Relaxed surfaces of Co4Si7 (R-3m)

Miller indices refer to the conventional cell with roughly a = 3.8 Å, c = 32.4 Å. A slab's termination, or an adsorbate's site, needn't be the most stable one. Unless it was free, the lattice is the bulk crystal's, which may come from another functional.

A (0001) slab (4 Co and 7 Si atoms), relaxed in r2SCAN:
11
Lattice="3.7691 0 0 -1.8846 3.2642 0 0 0 23.3204" pbc="T T F"
Si 0 0 7.11
Co 1.885 1.088 7.8
Si 0 2.176 8.562
Si 1.885 1.088 10.006
Co 0 2.176 10.94
Si 0 0 11.66
Co 1.885 1.088 12.38
Si 0 2.176 13.315
Si 1.885 1.088 14.759
Co 0 2.176 15.521
Si 0 0 16.21

A (01-15) slab (16 Co and 28 Si atoms), relaxed in r2SCAN:
44
Lattice="3.7691 0 0 1.8846 12.0992 0 0 0 25.1742" pbc="T T F"
Si 3.769 6.203 7.185
Si 1.884 9.415 7.547
Co 1.885 4.976 7.682
Si 1.884 0.549 7.94
Si 3.769 3.78 8.074
Co 3.769 8.253 8.06
Co 1.884 11.502 8.439
Si 1.884 7.072 8.637
Co 1.884 2.696 8.835
Si 3.769 10.317 9.076
Si 3.769 1.406 9.406
Si 1.884 4.803 9.943
Si 3.769 7.996 10.331
Co 3.769 3.496 10.466
Si 1.884 11.237 10.716
Co 1.884 6.8 10.937
Si 1.885 2.357 11.093
Co 3.769 10.059 11.369
Si 3.769 5.614 11.519
Co 3.769 1.241 11.786
Si 1.885 8.864 11.94
Si 3.769 12.039 12.35
Si 3.769 3.353 12.824
Si 1.884 6.528 13.234
Co 1.885 2.052 13.388
Si 3.769 9.778 13.656
Co 3.769 5.333 13.806
Si 3.769 0.936 14.081
Co 1.885 8.592 14.237
Si 1.885 4.155 14.458
Co 3.769 11.896 14.709
Si 3.77 7.396 14.844
Si 1.885 10.59 15.231
Si 1.885 1.887 15.768
Si 3.769 5.075 16.098
Co 3.769 0.597 16.339
Si 1.885 8.321 16.537
Co 1.885 3.891 16.736
Co 3.77 7.14 17.114
Si 3.769 11.613 17.1
Si 3.77 2.744 17.235
Co 1.884 10.416 17.492
Si 1.885 5.977 17.628
Si 3.769 9.189 17.99

A (01-12) slab (32 Co and 56 Si atoms), relaxed in r2SCAN:
88
Lattice="7.5383 0 0 0 11.0241 0 0 0 26.8198" pbc="T T F"
Si 0 4.564 6.945
Si 1.867 1.655 7.625
Si 5.672 1.655 7.625
Co 1.86 3.962 7.998
Co 5.678 3.962 7.998
Si 0 9.435 8.087
Si 3.769 9.433 8.07
Co 0 0.654 8.417
Co 3.769 0.655 8.379
Si 1.898 6.24 8.437
Si 5.64 6.24 8.437
Si 3.769 2.881 8.72
Si 0 2.861 8.833
Co 1.888 8.42 8.857
Co 5.65 8.42 8.857
Co 3.769 5.144 9.294
Co 0 5.184 9.337
Si 1.891 10.684 9.303
Si 5.647 10.684 9.303
Si 3.769 7.444 9.757
Si 0 7.453 9.759
Si 1.881 4.244 10.213
Si 5.657 4.244 10.213
Si 3.769 1.002 10.633
Si 0 0.984 10.669
Si 1.884 8.772 11.129
Si 5.654 8.772 11.129
Co 0 3.299 11.153
Co 3.769 3.302 11.152
Co 1.889 0.017 11.584
Co 5.649 0.017 11.584
Si 0 5.63 11.609
Si 3.769 5.616 11.582
Si 1.889 2.183 12.009
Si 5.649 2.183 12.009
Co 0 7.806 12.063
Co 3.769 7.788 12.051
Co 1.882 4.498 12.492
Co 5.656 4.498 12.492
Si 3.769 10.045 12.465
Si 0 10.055 12.477
Si 1.884 6.819 12.95
Si 5.654 6.819 12.95
Si 0 3.583 13.416
Si 3.769 3.575 13.404
Si 1.885 0.339 13.87
Si 5.654 0.339 13.87
Co 1.887 2.66 14.328
Co 5.651 2.66 14.328
Si 3.769 8.127 14.343
Si 0 8.137 14.355
Si 1.88 4.975 14.811
Si 5.659 4.975 14.811
Co 0 10.394 14.769
Co 3.769 10.376 14.757
Si 0 1.542 15.238
Si 3.769 1.528 15.211
Co 1.88 7.141 15.236
Co 5.658 7.141 15.236
Co 0 3.857 15.668
Co 3.769 3.859 15.667
Si 1.885 9.41 15.691
Si 5.653 9.41 15.691
Si 0 6.156 16.187
Si 3.769 6.174 16.151
Si 1.888 2.914 16.607
Si 5.651 2.914 16.607
Si 0 10.738 17.063
Si 3.769 10.729 17.061
Co 0 2.014 17.526
Co 3.769 1.974 17.483
Si 1.878 7.498 17.517
Si 5.66 7.498 17.517
Si 3.769 4.297 17.987
Co 1.881 9.762 17.963
Co 5.658 9.762 17.963
Si 0 4.277 18.099
Si 1.871 0.918 18.383
Si 5.667 0.918 18.383
Co 0 6.503 18.441
Co 3.769 6.504 18.403
Si 0 8.75 18.749
Si 3.769 8.747 18.733
Co 1.909 3.196 18.821
Co 5.629 3.196 18.821
Si 1.902 5.503 19.195
Si 5.636 5.503 19.195
Si 3.769 2.594 19.875

A (01-18) slab (20 Co and 35 Si atoms), relaxed in r2SCAN:
55
Lattice="3.7691 0 0 0 13.8767 0 0 0 26.3728" pbc="T T F"
Si 0 1.717 7.193
Co 1.885 0.446 7.405
Si 1.885 7.406 7.599
Co 0 6.105 7.802
Si 0 13.002 7.823
Si 1.885 4.847 7.96
Co 0 3.618 8.456
Si 0 10.539 8.512
Si 1.885 2.229 8.741
Co 1.885 9.272 8.833
Si 0 7.977 9.172
Si 1.885 13.592 9.56
Si 0 5.466 9.977
Co 0 12.331 10.004
Co 1.885 4.063 10.227
Si 1.885 11.037 10.309
Si 0 2.835 10.602
Co 1.885 1.582 11.019
Si 1.885 8.52 11.012
Si 0 0.191 11.331
Co 0 7.218 11.355
Si 1.885 5.938 11.69
Si 0 11.57 12.152
Si 1.885 3.445 12.49
Co 1.885 10.286 12.503
Co 0 2.032 12.762
Si 0 8.991 12.818
Si 1.885 0.796 13.186
Si 0 6.477 13.555
Co 0 13.436 13.611
Co 1.885 5.182 13.869
Si 1.885 12.024 13.883
Si 0 3.898 14.221
Si 1.885 9.53 14.682
Si 0 1.4 15.042
Co 0 8.25 15.018
Co 1.885 0.009 15.354
Si 1.885 6.948 15.361
Si 0 12.634 15.771
Si 1.885 4.432 16.063
Co 1.885 11.405 16.145
Co 0 3.137 16.369
Si 0 10.002 16.396
Si 1.885 1.876 16.813
Si 0 7.492 17.201
Co 1.885 6.196 17.54
Si 1.885 13.239 17.632
Si 0 4.929 17.861
Co 0 11.85 17.917
Si 1.885 10.621 18.412
Si 0 2.466 18.55
Co 0 9.363 18.571
Si 1.885 8.062 18.774
Co 1.885 1.146 18.968
Si 0 13.752 19.18
